Relaxed point defects in MgZn3O4 (Cm)

Each is one defect in a periodic cell, named by the atoms that it adds and removes. Nearby atoms may have rearranged, and its site needn't be the most stable one. Unless it was free, the lattice is the bulk crystal's, which may come from another functional.

One interstitial F atom (FMg9O36Zn27, charge -1), loosely relaxed in r2SCAN:
73
Lattice="0 -9.7508 0 9.1155 0 4.9308 0.554 -4.8754 9.864" pbc="T T T"
O 0.077 -8.167 1.036
O 0.079 -4.834 1.036
O 0.131 -1.625 1.244
Zn 1.807 -8.166 1.991
Zn 1.806 -4.841 1.996
Zn 1.872 -1.628 2.086
O 4.575 -8.087 3.557
O 4.575 -4.906 3.558
O 4.654 -1.623 3.57
O 1.494 -8.147 3.938
O 1.491 -4.86 3.942
O 1.512 -11.378 4.035
O 7.244 -9.624 4.005
O 7.39 -6.503 3.997
O 7.25 -3.377 4.003
Zn 0.487 -6.504 4.364
Zn 0.49 -9.751 4.491
Zn 6.301 -8.048 4.516
Zn 6.305 -4.955 4.511
Zn 0.489 -3.252 4.491
Zn 6.436 -1.628 4.473
Mg 3.188 -8.12 4.929
Mg 3.188 -4.879 4.93
Mg 3.252 -1.625 4.927
O 3.328 -9.752 5.995
O 3.286 -6.499 6.017
O 3.325 -3.247 5.998
O 6.042 -1.628 6.434
O 5.983 -8.11 6.465
O 5.987 -4.893 6.46
Zn 5.046 -9.765 6.983
Zn 4.996 -6.499 7.025
Zn 5.046 -3.245 6.98
Zn 7.773 -8.149 7.327
Zn 7.774 -4.848 7.327
Zn 7.779 -11.372 7.416
Zn 1.9 -9.766 7.356
Zn 1.861 -6.5 7.385
Zn 1.896 -3.239 7.36
O 7.84 -6.499 8.411
O 1.961 -11.377 8.485
O 7.853 -9.73 8.514
O 2.081 -8.21 8.487
O 2.078 -4.794 8.49
O 7.852 -3.266 8.513
O 4.758 -12.976 8.929
O 4.759 -9.774 8.931
O 4.764 -6.5 8.965
Zn 3.711 -11.374 9.395
Zn 3.766 -8.135 9.441
Zn 3.766 -4.865 9.437
Mg 6.466 -13.003 9.887
Mg 0.559 -11.376 9.86
Mg 6.468 -9.748 9.888
Mg 6.516 -6.499 9.866
O 6.534 -11.376 10.966
O 6.554 -8.123 10.952
O 6.552 -4.876 10.953
O 9.217 -6.503 11.182
O 3.309 -11.378 11.332
O 9.245 -9.746 11.371
O 3.41 -8.125 11.387
O 3.41 -4.882 11.384
O 9.243 -3.264 11.371
Zn 8.272 -11.381 11.926
Zn 8.286 -8.091 11.951
Zn 8.283 -4.92 11.954
Zn 5.158 -14.613 12.335
Zn 5.055 -11.371 12.271
Zn 5.161 -8.132 12.333
F 9.392 -6.501 13.602
Mg 9.654 -8.042 14.729
Mg 9.649 -4.96 14.731

One interstitial F atom (FMg9O36Zn27, charge +1), loosely relaxed in r2SCAN:
73
Lattice="0 -9.7508 0 9.1155 0 4.9308 0.554 -4.8754 9.864" pbc="T T T"
O 0.158 -8.161 1.087
O 0.081 -4.881 1.064
Zn 1.785 -4.895 2.038
Zn 1.847 -8.076 2.148
Zn 1.657 -1.838 2.072
O 3.792 -8.738 3.172
O 4.628 -4.845 3.581
O 4.644 -1.756 3.567
O 4.699 -7.691 3.749
O 1.356 -8.095 4.04
O 1.49 -4.863 3.978
O 1.491 -1.616 3.971
Zn 0.448 -9.767 4.49
Zn 6.49 -8.131 4.549
Zn 0.43 -6.444 4.488
Zn 6.38 -4.891 4.485
Zn 0.476 -3.25 4.485
Zn 6.405 -1.687 4.497
Mg 3.222 -11.356 4.914
Mg 3.212 -4.875 4.936
Mg 3.096 -8.121 4.97
O 3.295 -9.748 6.022
O 3.268 -6.491 6.039
O 3.282 -3.237 6.004
O 9.148 -1.666 5.972
O 5.993 -4.887 6.424
O 5.995 -1.632 6.413
O 6.054 -8.149 6.45
Zn 5.032 -6.541 6.923
Zn 5.019 -3.25 6.937
Zn 5.026 -9.752 6.961
Zn 7.759 -4.863 7.333
Zn 1.854 -3.235 7.342
Zn 1.869 -9.778 7.367
Zn 7.832 -8.144 7.361
Zn 1.83 -6.538 7.356
Zn 7.733 -1.641 7.35
O 7.851 -6.494 8.425
O 1.912 -4.884 8.446
O 1.953 -11.394 8.486
O 7.848 -9.777 8.457
O 1.949 -8.146 8.478
O 7.856 -3.254 8.471
O 4.714 -9.778 8.904
O 4.706 -6.539 8.89
O 4.71 -3.271 8.905
Zn 3.716 -4.907 9.133
Zn 3.699 -11.392 9.381
Zn 3.696 -8.167 9.379
Mg 6.451 -9.768 9.81
Mg 6.461 -6.556 9.763
Mg 6.446 -3.255 9.828
Mg 0.581 -11.398 9.875
Mg 0.561 -4.896 9.857
O 6.574 -4.922 10.844
O 6.538 -11.384 10.91
O 6.519 -8.143 10.894
F 3.17 -5.035 11.157
O 3.345 -11.373 11.333
O 3.349 -8.152 11.334
O 9.216 -3.25 11.348
O 9.233 -9.775 11.362
O 9.202 -6.514 11.359
Zn 8.25 -11.381 11.918
Zn 8.242 -8.155 11.872
Zn 8.295 -4.88 11.9
Zn 5.098 -11.191 12.182
Zn 5.318 -5.234 12.174
Zn 5.107 -8.195 12.25
O 7.933 -8.16 13.812
O 7.907 -4.895 13.835
O 7.966 -11.38 13.864
Mg 9.646 -8.164 14.745
